Relaxed structures from a DFT study of interstitial H in amorphous In-Ga-Zn oxide (In:Ga:Zn = 2:3:1)

They can include metastable forms and reference structures, such as a clean host or a free molecule. Learned potentials proposed many of the starting structures, and made any amorphous part.

A periodic cell (Ga36HIn24O102Zn12, charge -1), relaxed in r2SCAN:
175
Lattice="13.0269 0 0 0 13.0269 0 0 0 13.0269" pbc="T T T"
O 9.54 1.737 0.063
Ga 9.482 8.843 0.223
O 0.645 0.735 0.374
O 11.132 9.681 0.517
O 0.573 10.745 0.549
Ga 9.951 0.031 0.584
O 2.723 7.974 0.592
Zn 6.259 9.168 0.584
O 3.175 0.18 0.785
In 4.493 4.073 0.974
O 8.451 12.1 0.953
Ga 4.849 12.503 1.017
O 6.129 2.698 1.102
Ga 1.884 9.493 1.081
O 5.939 11.008 1.14
O 2.616 3.241 1.325
In 9.851 3.475 1.312
Ga 1.603 12.274 1.266
O 11.918 3.057 1.383
Ga 12.555 4.861 1.389
O 0.478 6.463 1.357
Ga 6.666 6.241 1.818
O 2.929 10.884 1.82
O 9.211 8.21 1.925
O 5.819 7.88 2.031
Zn 3.884 7.417 2.058
In 12.543 1.279 2.233
O 10.83 5.264 2.168
In 12.31 10.393 2.242
O 10.733 0.295 2.253
O 5.937 0.182 2.432
O 8.223 5.509 2.425
Ga 7.281 11.761 2.445
O 5.429 5.045 2.6
Ga 6.651 1.861 2.655
O 8.521 2.503 2.689
Ga 9.702 6.625 2.747
O 0.993 9.07 2.766
O 0.397 12.241 2.772
O 2.948 5.956 2.944
Ga 1.9 3.259 2.989
O 0.52 4.455 3.108
In 1.092 6.893 3.319
O 7.418 10.022 3.264
O 1.199 1.621 3.367
O 10.753 10.244 3.554
Ga 9.092 9.346 3.704
O 3.78 8.441 3.792
In 2.869 10.304 3.789
Zn 5.747 9.237 3.916
O 8.122 12.659 3.874
In 9.669 1.035 3.979
Ga 4.181 5.06 3.971
In 7.977 4.098 4.09
O 12.259 6.603 4.124
O 6.211 2.816 4.193
O 3.273 3.454 4.249
In 11.831 4.539 4.282
O 9.59 7.627 4.33
O 11.278 2.388 4.414
O 4.78 10.886 4.556
In 1.123 0.115 4.857
O 9.847 4.793 4.885
O 3.372 0.455 5.062
Zn 11.476 7.956 5.112
O 1.694 11.155 5.139
O 7.275 5.689 5.153
Zn 11.159 11.127 5.224
O 8.581 2.3 5.486
O 1.727 7.151 5.469
Ga 3.536 7.71 5.541
Ga 3.178 2.19 5.604
O 4.428 5.892 5.583
O 8.941 10.065 5.612
Ga 4.669 12.335 5.632
O 10.016 12.733 5.796
Zn 9.092 6.359 5.94
O 5.403 8.304 5.875
In 8.033 12.008 5.934
O 12.533 12.441 5.929
O 6.25 0.119 6.079
O 12.075 9.544 6.081
O 1.436 1.913 6.163
In 6.623 2.147 6.171
In 10.3 3.124 6.308
Ga 6.298 6.684 6.283
O 12.239 4.285 6.543
O 3.06 9.181 6.676
In 1.055 10.019 6.724
O 4.547 2.623 6.815
O 10.759 7.146 6.77
O 2.033 4.5 6.955
Ga 11.307 0.069 7.113
Ga 0.655 3.257 7.121
Ga 1.537 6.278 7.084
O 7.83 7.486 7.05
Ga 8.088 9.252 7.066
Ga 4.841 9.694 7.161
O 6.636 10.413 7.157
O 4.332 11.587 7.396
In 4.106 4.769 7.512
O 11.149 1.779 7.674
O 9.529 4.608 7.66
O 5.961 5.706 7.834
O 3.181 6.676 7.901
In 11.132 8.846 7.94
O 7.161 2.747 8.124
In 11.341 5.694 8.142
O 1.327 11.643 8.059
O 8.234 12.544 8.14
O 0.271 6.698 8.314
O 9.274 9.631 8.454
Ga 4.548 1.884 8.65
O 13.024 9.416 8.625
Zn 6.279 11.834 8.563
O 11.358 11.932 8.608
Ga 3.028 12.065 8.626
O 2.941 0.914 8.732
O 0.485 2.798 8.9
Ga 8.327 3.98 8.873
O 4.944 8.909 8.902
O 5.676 0.595 9.171
O 4.176 3.566 9.233
Ga 0 11.476 9.341
Zn 11.281 2.514 9.449
Ga 6.519 6.385 9.447
Ga 3.691 7.63 9.359
In 7.693 1.122 9.516
O 10.809 7.36 9.532
In 9.45 11.467 9.578
Ga 1.504 1.49 9.717
Ga 0.491 7.945 9.713
O 9.329 2.637 9.827
O 11.555 4.645 9.924
O 7.342 7.922 10.04
O 7.737 5.189 10.116
O 2.257 8.446 10.17
O 3.283 11.304 10.207
O 0.455 0.092 10.309
O 4.769 6.365 10.268
Zn 9.258 8.393 10.303
O 6.776 10.902 10.255
Ga 6.088 9.239 10.422
O 1.728 5.367 10.814
O 10.387 10.071 10.874
O 0.294 10.551 10.943
O 8.656 12.841 10.943
In 0.225 3.861 10.966
In 3.501 4.329 11.001
Ga 2.202 10.168 11.055
O 1.899 2.505 11.226
O 11.911 2.194 11.254
O 7.216 2.371 11.256
In 11.274 6.286 11.377
O 12.991 7.569 11.417
Ga 8.999 2.721 11.658
Ga 12.581 0.634 11.886
Zn 8.156 5.794 12.022
O 5.209 8.784 11.96
O 9.569 7.292 12.108
Ga 11.783 10.545 12.052
O 4.367 2.829 12.202
Zn 4.966 6.916 12.225
In 7.348 11.673 12.196
Ga 5.947 1.899 12.44
O 5.78 0.091 12.518
O 9.358 4.341 12.476
O 12.509 5.021 12.538
H 2.749 10.07 12.487
O 11.327 12.391 12.451
In 1.506 6.523 12.589
O 7.934 9.61 12.635
O 3.658 5.572 12.774
Zn 2.524 1.821 12.978
O 6.532 5.981 13.025

A periodic cell (Ga36HIn24O102Zn12, charge -1), relaxed in HSE06:
175
Lattice="13.0269 0 0 0 13.0269 0 0 0 13.0269" pbc="T T T"
O 6.559 6.011 0.009
O 9.539 1.724 0.054
Ga 9.485 8.835 0.223
O 0.661 0.709 0.352
O 11.131 9.685 0.499
O 0.582 10.716 0.538
Ga 9.955 0.033 0.594
O 2.712 7.954 0.591
Zn 6.253 9.179 0.582
O 3.185 0.139 0.794
O 8.454 12.101 0.941
In 4.475 4.048 0.981
Ga 4.875 12.508 1.022
O 6.12 2.699 1.098
Ga 1.864 9.457 1.099
O 5.934 11.007 1.178
In 9.865 3.445 1.308
O 0.492 6.416 1.35
Ga 1.609 12.23 1.252
O 11.92 3.035 1.394
O 2.62 3.207 1.352
Ga 12.533 4.846 1.391
Ga 6.647 6.241 1.827
O 2.903 10.841 1.834
O 9.243 8.207 1.923
O 5.813 7.884 2.041
Zn 3.878 7.422 2.071
In 12.567 1.24 2.186
O 10.811 5.245 2.174
In 12.312 10.374 2.224
O 10.73 0.333 2.256
O 5.964 0.2 2.423
Ga 7.297 11.769 2.443
O 8.195 5.537 2.469
O 5.385 5.056 2.585
Ga 6.661 1.881 2.654
O 8.526 2.523 2.691
O 0.946 9.031 2.746
O 0.386 12.227 2.733
Ga 9.694 6.619 2.752
Ga 1.881 3.241 3.003
O 2.929 5.976 2.969
O 0.502 4.432 3.112
In 1.073 6.881 3.313
O 7.439 10.031 3.264
O 1.169 1.607 3.378
O 10.765 10.255 3.542
Ga 9.109 9.355 3.701
O 3.769 8.464 3.795
In 2.889 10.324 3.804
Zn 5.753 9.253 3.907
O 8.143 12.672 3.869
In 9.674 1.058 3.988
Ga 4.158 5.062 3.976
In 7.992 4.106 4.105
O 12.263 6.584 4.13
O 6.229 2.824 4.195
O 3.26 3.452 4.253
In 11.826 4.531 4.295
O 9.602 7.639 4.324
O 11.25 2.412 4.457
O 4.782 10.905 4.559
In 1.128 0.126 4.871
O 9.85 4.806 4.897
O 3.372 0.46 5.091
Zn 11.483 7.944 5.117
O 1.663 11.154 5.108
O 7.272 5.665 5.187
Zn 11.175 11.135 5.217
O 8.579 2.316 5.489
O 1.728 7.149 5.472
Ga 3.53 7.714 5.532
Ga 3.183 2.2 5.618
O 4.42 5.895 5.582
O 8.935 10.086 5.606
Ga 4.681 12.346 5.646
O 10.023 12.741 5.792
Zn 9.09 6.376 5.935
O 5.393 8.304 5.873
In 8.047 12.023 5.922
O 12.534 12.47 5.919
O 6.265 0.13 6.063
O 12.088 9.546 6.08
O 1.442 1.928 6.166
In 6.629 2.153 6.17
In 10.294 3.136 6.32
Ga 6.297 6.693 6.282
O 12.247 4.289 6.553
O 3.055 9.195 6.657
In 1.06 10.026 6.713
O 4.553 2.634 6.822
O 10.768 7.146 6.78
O 2.046 4.506 6.973
O 7.828 7.511 7.025
Ga 11.309 0.088 7.104
Ga 0.663 3.268 7.13
Ga 1.547 6.282 7.083
Ga 8.091 9.272 7.059
Ga 4.839 9.695 7.158
O 6.631 10.416 7.154
O 4.329 11.591 7.397
In 4.109 4.785 7.527
O 11.127 1.786 7.68
O 9.553 4.6 7.686
O 5.952 5.728 7.835
O 3.182 6.683 7.905
In 11.141 8.843 7.931
O 1.331 11.636 8.047
O 7.185 2.748 8.114
In 11.354 5.697 8.141
O 8.235 12.543 8.131
O 0.281 6.698 8.313
O 9.295 9.643 8.432
Ga 4.541 1.892 8.649
O 13.022 9.417 8.614
Zn 6.289 11.829 8.57
O 11.367 11.948 8.596
Ga 3.025 12.072 8.624
O 2.938 0.92 8.743
O 0.486 2.8 8.901
Ga 8.335 3.981 8.882
O 4.936 8.927 8.902
O 5.685 0.61 9.145
O 4.174 3.574 9.241
Ga 0.004 11.474 9.327
Ga 6.519 6.391 9.448
Ga 3.697 7.642 9.356
In 7.693 1.124 9.501
Zn 11.267 2.53 9.453
O 10.831 7.373 9.527
In 9.47 11.48 9.546
Ga 1.495 1.495 9.719
Ga 0.497 7.951 9.701
O 9.316 2.638 9.847
O 11.566 4.661 9.925
O 7.345 7.933 10.018
O 7.732 5.192 10.112
O 2.257 8.458 10.152
O 3.246 11.325 10.211
O 0.454 0.088 10.295
O 4.775 6.384 10.258
Zn 9.267 8.401 10.289
O 6.753 10.901 10.27
Ga 6.084 9.234 10.422
O 1.718 5.332 10.862
O 10.378 10.094 10.857
O 0.281 10.554 10.932
O 8.65 12.829 10.906
In 0.204 3.855 10.987
In 3.472 4.279 11.018
Ga 2.191 10.169 11.057
O 11.926 2.182 11.245
O 1.886 2.499 11.232
O 7.196 2.348 11.251
In 11.299 6.311 11.363
O 13.019 7.554 11.407
Ga 8.963 2.712 11.669
Ga 12.588 0.621 11.871
Zn 8.172 5.795 12.025
O 5.223 8.767 11.961
Ga 11.768 10.553 12.036
O 9.589 7.295 12.093
O 4.349 2.792 12.215
Zn 4.988 6.888 12.209
In 7.373 11.673 12.179
Ga 5.939 1.886 12.444
O 5.803 0.078 12.526
O 9.309 4.311 12.51
O 12.454 5.01 12.541
H 2.757 10.051 12.483
O 11.332 12.395 12.461
In 1.513 6.513 12.596
O 7.944 9.62 12.647
O 3.68 5.535 12.763
Zn 2.526 1.792 12.989

A periodic cell (Ga36In24O102Zn12), relaxed in r2SCAN:
174
Lattice="13.0269 0 0 0 13.0269 0 0 0 13.0269" pbc="T T T"
O 9.508 1.739 0.047
O 6.501 6.054 0.026
O 0.771 0.636 0.137
Ga 9.481 8.797 0.22
O 11.196 9.669 0.409
Ga 9.933 0.057 0.604
O 2.911 7.904 0.556
Zn 6.247 9.144 0.621
O 3.268 0.131 0.716
In 4.424 3.997 1.032
Ga 1.782 12.096 0.969
O 8.485 12.063 0.965
Ga 4.935 12.5 1.014
O 6.108 2.687 1.124
Ga 2.136 9.366 1.247
O 5.972 10.989 1.172
In 9.926 3.404 1.312
O 12.007 2.929 1.402
O 2.562 3.113 1.376
Ga 12.609 4.739 1.394
O 0.579 6.304 1.366
Ga 6.657 6.219 1.847
O 9.403 8.193 1.942
In 12.657 1.016 1.974
O 3.028 10.844 1.952
Zn 3.95 7.347 2.144
O 5.856 7.879 2.121
O 0.303 11.933 2.111
O 10.864 5.165 2.183
In 12.237 10.169 2.182
O 10.735 0.345 2.255
O 5.963 0.171 2.45
O 8.226 5.536 2.46
Ga 7.314 11.746 2.459
O 5.376 5.046 2.608
O 0.88 8.934 2.557
Ga 6.666 1.852 2.67
O 8.535 2.499 2.691
Ga 9.763 6.574 2.791
Ga 1.825 3.064 3.035
O 2.949 5.978 3.048
O 0.536 4.359 3.186
In 1.059 6.807 3.337
O 7.439 10.001 3.265
O 1.14 1.37 3.354
O 10.738 10.254 3.551
Ga 9.105 9.325 3.718
O 3.749 8.527 3.777
Zn 5.782 9.204 3.932
O 8.132 12.682 3.873
In 9.695 1.067 3.998
Ga 4.156 4.99 4.017
In 3.025 10.474 3.958
In 7.979 4.095 4.08
O 12.193 6.585 4.067
O 6.19 2.823 4.184
O 3.246 3.366 4.238
In 11.808 4.487 4.295
O 9.554 7.607 4.356
O 11.248 2.404 4.571
O 4.891 10.922 4.747
O 9.826 4.827 4.879
O 1.42 11.144 4.92
In 1.092 0.183 5.097
Zn 11.451 7.916 5.125
O 7.21 5.575 5.247
Zn 11.12 11.127 5.238
O 3.316 0.411 5.253
O 8.555 2.324 5.497
O 1.666 7.231 5.484
Ga 3.502 7.731 5.498
O 4.366 5.888 5.608
O 8.933 10.091 5.605
Ga 3.195 2.202 5.67
Ga 4.698 12.384 5.811
O 9.992 12.74 5.782
O 5.368 8.285 5.874
In 8.002 12.032 5.916
Zn 9.052 6.336 5.97
O 12.494 12.442 6.049
O 6.258 0.197 6.149
O 12.042 9.537 6.054
O 1.42 2.018 6.175
In 6.61 2.236 6.189
Ga 6.258 6.665 6.304
In 10.244 3.167 6.358
O 3.05 9.311 6.524
O 12.195 4.346 6.574
In 1.017 10.028 6.648
O 10.732 7.156 6.786
O 4.537 2.67 6.856
O 2.009 4.589 6.967
O 7.795 7.492 7.012
Ga 8.058 9.253 7.028
Ga 11.197 0.103 7.145
Ga 0.626 3.361 7.137
Ga 1.503 6.365 7.109
Ga 4.829 9.703 7.151
O 6.615 10.419 7.158
O 4.338 11.597 7.55
In 4.044 4.845 7.577
O 11.064 1.8 7.724
O 9.472 4.663 7.686
O 5.898 5.75 7.887
O 3.127 6.805 7.935
In 11.104 8.871 7.923
O 1.361 11.615 8.024
O 8.177 12.588 8.112
O 7.113 2.789 8.159
In 11.306 5.724 8.17
O 0.238 6.707 8.357
O 9.234 9.612 8.419
O 13.017 9.418 8.587
Zn 6.25 11.861 8.58
O 11.249 11.9 8.58
O 2.941 0.905 8.746
Ga 4.544 1.911 8.683
Ga 3.004 12.044 8.77
O 0.465 2.854 8.89
Ga 8.269 4.031 8.903
O 4.831 9.002 8.938
O 5.651 0.619 9.236
Ga 12.957 11.508 9.21
O 4.141 3.592 9.256
Ga 3.601 7.716 9.446
In 7.666 1.161 9.536
Zn 11.222 2.555 9.474
Ga 6.428 6.401 9.515
In 9.3 11.456 9.514
O 10.824 7.411 9.561
Ga 1.486 1.532 9.666
Ga 0.398 7.957 9.748
O 9.28 2.69 9.847
O 11.514 4.66 9.94
O 7.27 7.954 10.011
O 0.396 0.12 10.156
O 7.675 5.223 10.162
O 4.681 6.431 10.317
Zn 9.182 8.343 10.262
O 2.156 8.516 10.317
O 6.791 10.903 10.252
Ga 6.032 9.267 10.434
O 3.069 11.362 10.424
O 1.712 5.386 10.82
O 10.099 10.077 10.895
O 0.017 10.615 10.852
O 8.638 12.86 10.925
In 0.205 3.878 10.96
In 3.46 4.293 11.04
Ga 1.884 10.239 11.136
O 11.896 2.202 11.246
O 1.887 2.527 11.184
O 7.173 2.425 11.268
In 11.238 6.262 11.417
O 12.95 7.551 11.462
Ga 8.948 2.764 11.675
Ga 12.57 0.612 11.761
Ga 11.513 10.615 11.899
O 5.181 8.822 11.989
Zn 8.118 5.784 12.072
O 9.533 7.277 12.096
O 4.326 2.764 12.232
In 7.398 11.641 12.201
Zn 4.875 6.945 12.293
O 11.299 12.427 12.443
O 5.863 0.078 12.524
Ga 5.94 1.891 12.458
O 9.348 4.353 12.519
O 12.451 4.969 12.557
In 1.52 6.529 12.587
O 7.923 9.579 12.709
O 3.642 5.49 12.803
Zn 2.549 1.775 12.917
O 1.54 10.498 12.927

A periodic cell (Ga36HIn24O102Zn12, charge +1), relaxed in r2SCAN:
175
Lattice="13.0269 0 0 0 13.0269 0 0 0 13.0269" pbc="T T T"
O 0.744 0.532 0.078
O 9.459 1.743 0.067
O 6.474 6.186 0.116
Ga 9.535 8.746 0.213
Ga 3.941 9.854 0.274
O 11.237 9.595 0.422
O 3.741 8.055 0.461
Ga 9.888 0.056 0.579
O 3.255 0.163 0.728
O 5.609 10.696 0.672
Ga 1.903 11.936 0.92
O 8.419 12.059 0.948
In 4.296 3.939 1.099
Ga 4.873 12.42 1.107
O 5.974 2.568 1.226
In 9.931 3.384 1.335
Zn 6.837 9.193 1.306
O 12.013 2.902 1.409
O 2.422 3.085 1.37
Ga 12.611 4.738 1.432
O 0.57 6.373 1.367
In 12.674 0.917 1.88
O 9.307 8.154 1.938
O 3.377 10.943 1.893
Ga 6.625 6.181 1.959
O 0.417 11.764 2.015
O 10.731 0.315 2.233
O 10.849 5.159 2.163
Zn 3.935 7.389 2.222
In 12.353 9.988 2.203
O 8.209 5.478 2.5
O 5.984 7.859 2.454
O 6.014 13.007 2.473
O 5.332 4.99 2.622
Ga 7.542 11.887 2.568
Ga 6.66 1.765 2.726
O 8.524 2.466 2.711
Ga 9.739 6.536 2.826
O 2.916 5.943 2.973
O 0.912 8.948 2.994
Ga 1.735 3.031 3.05
O 7.44 10.085 3.061
O 0.498 4.381 3.191
O 1.05 1.339 3.336
In 1.053 6.835 3.372
O 10.747 10.249 3.489
In 2.602 10.169 3.617
Ga 9.116 9.323 3.692
O 3.661 8.418 3.857
In 9.781 1.118 4.028
Ga 4.083 5 4.024
O 12.134 6.587 4.024
Zn 5.649 9.171 4.04
O 8.159 12.84 3.959
In 7.946 4.047 4.121
O 6.17 2.736 4.215
O 3.179 3.373 4.222
In 11.791 4.51 4.337
O 9.519 7.61 4.357
O 11.268 2.434 4.642
O 9.798 4.827 4.887
O 4.694 10.707 4.891
O 1.571 11.189 4.992
In 1.117 0.178 5.082
O 3.322 0.488 5.145
Zn 11.453 7.903 5.131
Zn 11.172 11.141 5.161
O 7.178 5.507 5.324
O 8.542 2.317 5.538
O 1.627 7.082 5.518
O 8.803 10.087 5.489
O 4.33 5.839 5.639
Ga 3.43 7.666 5.587
Ga 4.62 12.358 5.64
Ga 3.173 2.236 5.676
O 10.008 12.693 5.779
O 5.334 8.234 5.872
Zn 9.011 6.332 5.975
In 8.008 12.067 5.972
O 12.495 12.436 6.016
O 6.194 0.149 6.087
O 12.017 9.538 6.055
O 1.395 2.005 6.167
In 6.59 2.186 6.226
Ga 6.228 6.641 6.346
In 10.211 3.18 6.406
O 12.165 4.35 6.608
In 0.991 10.031 6.627
O 2.938 9.177 6.652
O 10.695 7.151 6.779
O 4.513 2.681 6.874
Ga 4.752 9.806 6.906
O 1.985 4.516 7.042
O 7.763 7.496 7.031
Ga 8.002 9.259 6.966
Ga 11.2 0.07 7.146
Ga 0.577 3.317 7.148
O 6.599 10.467 7.091
Ga 1.465 6.284 7.165
O 4.28 11.654 7.439
In 4.031 4.814 7.608
O 11.016 1.766 7.733
O 9.412 4.663 7.722
In 11.044 8.87 7.912
O 5.852 5.786 7.964
O 3.091 6.722 7.993
O 1.277 11.609 8.011
O 8.156 12.667 8.105
O 7.045 2.783 8.199
In 11.247 5.722 8.183
O 0.165 6.722 8.34
O 9.179 9.639 8.364
Zn 6.198 11.945 8.425
O 11.192 11.884 8.595
Ga 2.947 12.087 8.622
O 2.893 0.939 8.695
Ga 4.519 1.921 8.691
O 4.843 9.024 8.711
O 12.912 9.457 8.652
O 0.384 2.805 8.895
Ga 8.19 4.046 8.934
Ga 12.888 11.453 9.222
O 5.597 0.606 9.251
O 4.177 3.599 9.316
Ga 3.595 7.817 9.359
Zn 11.12 2.482 9.492
In 9.212 11.454 9.517
In 7.604 1.16 9.604
Ga 1.427 1.488 9.638
Ga 6.383 6.445 9.584
O 10.755 7.403 9.559
Ga 0.352 7.947 9.724
O 9.196 2.702 9.891
O 11.442 4.642 9.958
O 0.343 0.083 10.126
O 7.212 8.005 10.135
Ga 6.011 9.378 10.128
O 6.894 10.949 10.106
O 7.621 5.25 10.212
O 2.101 8.542 10.205
Zn 9.149 8.34 10.263
O 3.061 11.359 10.256
O 4.702 6.711 10.434
O 1.634 5.308 10.725
In 0.12 3.809 10.933
O 10.05 10.061 10.906
H 4.172 10.46 10.905
Ga 1.85 10.243 11.013
O 0.018 10.658 10.963
O 8.582 12.842 10.977
In 3.321 4.156 11.069
O 1.826 2.464 11.177
O 11.825 2.151 11.251
O 7.091 2.414 11.34
In 11.194 6.224 11.407
O 12.913 7.52 11.436
O 4.624 9.69 11.388
Ga 12.527 0.556 11.732
Ga 8.865 2.781 11.719
Ga 11.456 10.594 11.925
Zn 8.065 5.796 12.138
O 9.515 7.251 12.099
In 7.287 11.566 12.171
O 4.268 2.732 12.295
Zn 4.786 6.822 12.394
O 11.235 12.4 12.439
Ga 5.869 1.837 12.53
In 1.372 6.373 12.524
O 5.834 0.029 12.617
O 9.301 4.362 12.557
O 12.5 4.971 12.568
O 3.45 5.399 12.804
O 7.934 9.553 12.814
O 2.207 10.46 12.773
Zn 2.46 1.725 12.933

A periodic cell (Ga36HIn24O102Zn12, charge +1), relaxed in HSE06:
175
Lattice="13.0269 0 0 0 13.0269 0 0 0 13.0269" pbc="T T T"
O 0.736 0.525 0.106
O 9.471 1.734 0.068
O 6.481 6.209 0.129
Ga 9.518 8.736 0.202
Ga 3.922 9.846 0.276
O 11.219 9.593 0.393
O 3.741 8.049 0.465
Ga 9.903 0.057 0.59
O 3.265 0.124 0.725
O 5.572 10.698 0.689
Ga 1.903 11.911 0.92
O 8.429 12.069 0.937
In 4.298 3.927 1.089
Ga 4.903 12.43 1.083
O 5.972 2.571 1.215
In 9.924 3.374 1.337
Zn 6.825 9.215 1.313
O 11.996 2.894 1.408
O 2.45 3.059 1.394
Ga 12.584 4.728 1.434
O 0.583 6.329 1.366
In 12.673 0.92 1.896
O 9.312 8.147 1.923
O 3.321 10.895 1.899
Ga 6.604 6.187 1.968
O 0.417 11.729 2.014
O 10.741 0.318 2.242
O 10.83 5.154 2.17
Zn 3.933 7.413 2.24
In 12.298 9.996 2.166
O 8.18 5.49 2.53
O 5.973 7.869 2.468
O 6.037 13.023 2.45
O 5.292 5.003 2.607
Ga 7.561 11.9 2.562
Ga 6.664 1.783 2.719
O 8.527 2.474 2.714
Ga 9.716 6.533 2.813
O 2.906 5.978 3.003
O 0.806 8.905 2.972
O 7.46 10.101 3.041
Ga 1.735 3.018 3.059
O 0.48 4.346 3.185
O 1.044 1.327 3.347
In 1.035 6.805 3.374
In 2.442 10.125 3.546
O 10.739 10.255 3.483
Ga 9.114 9.331 3.694
O 3.622 8.474 3.86
In 9.773 1.12 4.038
Ga 4.063 5.007 4.028
Zn 5.614 9.191 4.039
O 8.17 12.839 3.961
In 7.958 4.049 4.137
O 12.157 6.545 4.063
O 6.188 2.741 4.217
O 3.172 3.376 4.231
In 11.787 4.494 4.347
O 9.541 7.617 4.338
O 11.246 2.437 4.644
O 9.801 4.822 4.899
O 4.779 10.708 4.984
O 1.589 11.182 4.999
In 1.141 0.174 5.095
Zn 11.461 7.892 5.129
O 3.332 0.492 5.164
Zn 11.187 11.139 5.16
O 7.181 5.497 5.339
O 8.545 2.327 5.539
O 1.637 7.089 5.522
O 8.786 10.089 5.479
O 4.321 5.84 5.64
Ga 3.428 7.689 5.581
Ga 3.18 2.242 5.684
Ga 4.634 12.37 5.666
O 10.006 12.682 5.78
O 5.323 8.222 5.864
Zn 9.014 6.343 5.965
In 8.007 12.064 5.973
O 12.497 12.464 5.991
O 6.212 0.166 6.082
O 12.044 9.536 6.051
O 1.407 2.005 6.173
In 6.6 2.19 6.228
Ga 6.227 6.642 6.341
In 10.209 3.182 6.411
O 12.17 4.333 6.613
In 1.012 10.03 6.639
O 2.942 9.178 6.676
O 10.704 7.149 6.783
O 4.52 2.685 6.881
Ga 4.77 9.827 6.879
O 1.991 4.518 7.05
O 7.763 7.507 7.006
Ga 8.012 9.266 6.969
Ga 11.204 0.078 7.131
O 6.622 10.472 7.118
Ga 0.589 3.317 7.157
Ga 1.481 6.287 7.162
O 4.289 11.674 7.459
In 4.034 4.825 7.616
O 11.005 1.766 7.728
O 9.44 4.653 7.742
In 11.066 8.863 7.898
O 5.843 5.804 7.962
O 3.088 6.711 8.016
O 1.278 11.612 8.01
O 8.16 12.672 8.102
O 7.078 2.79 8.187
In 11.263 5.72 8.177
O 0.175 6.72 8.332
O 9.216 9.649 8.34
Zn 6.203 11.949 8.442
O 12.917 9.456 8.642
O 11.203 11.905 8.588
Ga 2.946 12.091 8.629
O 2.891 0.943 8.719
Ga 4.509 1.927 8.691
O 4.852 9.043 8.7
O 0.387 2.798 8.899
Ga 8.205 4.051 8.943
O 5.612 0.633 9.239
Ga 12.888 11.457 9.216
O 4.163 3.605 9.317
Ga 3.607 7.84 9.343
Zn 11.112 2.479 9.489
O 10.781 7.415 9.549
In 9.222 11.463 9.489
In 7.612 1.169 9.589
Ga 6.386 6.462 9.577
Ga 1.419 1.486 9.653
Ga 0.366 7.948 9.709
O 9.195 2.707 9.909
O 11.453 4.663 9.96
O 0.353 0.072 10.144
O 7.224 8.021 10.105
Ga 6.009 9.381 10.123
O 6.896 10.948 10.118
O 7.615 5.258 10.205
Zn 9.163 8.351 10.241
O 2.105 8.555 10.18
O 3.054 11.356 10.254
O 4.722 6.759 10.431
O 1.622 5.267 10.756
In 0.099 3.8 10.944
O 10.039 10.083 10.888
H 4.172 10.461 10.911
O 0.009 10.648 10.948
O 8.587 12.843 10.944
Ga 1.845 10.242 11.001
In 3.299 4.114 11.075
O 11.839 2.137 11.239
O 1.807 2.451 11.196
O 7.09 2.4 11.334
In 11.219 6.253 11.386
O 12.946 7.507 11.424
O 4.628 9.701 11.389
Ga 12.538 0.551 11.743
Ga 8.85 2.768 11.732
Ga 11.445 10.601 11.904
Zn 8.065 5.794 12.136
O 9.53 7.248 12.081
In 7.318 11.576 12.152
O 4.262 2.708 12.295
Zn 4.781 6.812 12.391
O 11.244 12.398 12.446
Ga 5.871 1.833 12.521
In 1.359 6.337 12.528
O 5.862 0.025 12.606
O 9.25 4.336 12.593
O 12.47 4.972 12.567
O 3.458 5.371 12.788
O 7.931 9.569 12.819
O 2.198 10.455 12.757
Zn 2.464 1.704 12.954
